Relaxed crystal structures

Hf2N2S (P63/mmc), relaxed in r2SCAN:
{"group": "P6_3/mmc", "cell": {"a": 3.581, "c": 12.791}, "sites": [["Hf", "4f", "1/3", "2/3", 0.1021], ["N", "4f", "1/3", "2/3", 0.9323], ["S", "2b", 0, 0, 0.25]]}

Hf2ON2 (Iba2), relaxed in r2SCAN:
{"group": "Iba2", "cell": {"a": 10.05, "b": 10.076, "c": 10.018}, "sites": [["Hf", "8c", 0.2505, 0.9893, 0.248], ["Hf", "8c", 0.9639, 0.7508, 0.2508], ["Hf", "8c", 0.2583, 0.7117, 0.0014], ["Hf", "4a", 0, 0, 0.9674], ["Hf", "4b", 0, 0.5, 0.0271], ["N", "8c", 0.3912, 0.8989, 0.3831], ["N", "8c", 0.1105, 0.0958, 0.1219], ["O", "8c", 0.3804, 0.1437, 0.1587], ["N", "8c", 0.1181, 0.858, 0.3458], ["O", "8c", 0.1531, 0.1292, 0.3948], ["N", "8c", 0.3469, 0.8721, 0.1052]]}

Ti2ON2 (Iba2), relaxed in r2SCAN:
{"group": "Iba2", "cell": {"a": 9.434, "b": 9.444, "c": 9.406}, "sites": [["Ti", "8c", 0.2525, 0.9871, 0.247], ["Ti", "8c", 0.9587, 0.7509, 0.2487], ["Ti", "8c", 0.261, 0.7055, -0.0004], ["Ti", "4a", 0, 0, 0.9586], ["Ti", "4b", 0, 0.5, 0.0317], ["N", "8c", 0.3909, 0.9045, 0.3826], ["N", "8c", 0.1091, 0.0941, 0.1171], ["O", "8c", 0.3839, 0.1415, 0.1599], ["N", "8c", 0.1178, 0.8574, 0.3406], ["O", "8c", 0.1536, 0.1313, 0.3921], ["N", "8c", 0.3425, 0.8692, 0.104]]}

Zr2ON2 (Iba2), relaxed in r2SCAN:
{"group": "Iba2", "cell": {"a": 10.147, "b": 10.172, "c": 10.114}, "sites": [["Zr", "8c", 0.2506, 0.9895, 0.248], ["Zr", "8c", 0.9642, 0.7506, 0.2506], ["Zr", "8c", 0.2582, 0.712, 0.0012], ["Zr", "4a", 0, 0, 0.9671], ["Zr", "4b", 0, 0.5, 0.0273], ["N", "8c", 0.3909, 0.899, 0.3824], ["N", "8c", 0.1106, 0.097, 0.1215], ["O", "8c", 0.3806, 0.1429, 0.1575], ["N", "8c", 0.1188, 0.8584, 0.3462], ["O", "8c", 0.1521, 0.1291, 0.394], ["N", "8c", 0.347, 0.8724, 0.1057]]}

Ti2ON2 (C2/c), relaxed in r2SCAN:
{"group": "C2/c", "cell": {"a": 8.914, "b": 5.04, "c": 5.438, "beta": 121.97}, "sites": [["Ti", "8f", 0.1119, 0.7387, 0.0691], ["O", "4e", 0, 0.9343, 0.25], ["N", "8f", 0.1539, 0.6012, 0.7519]]}
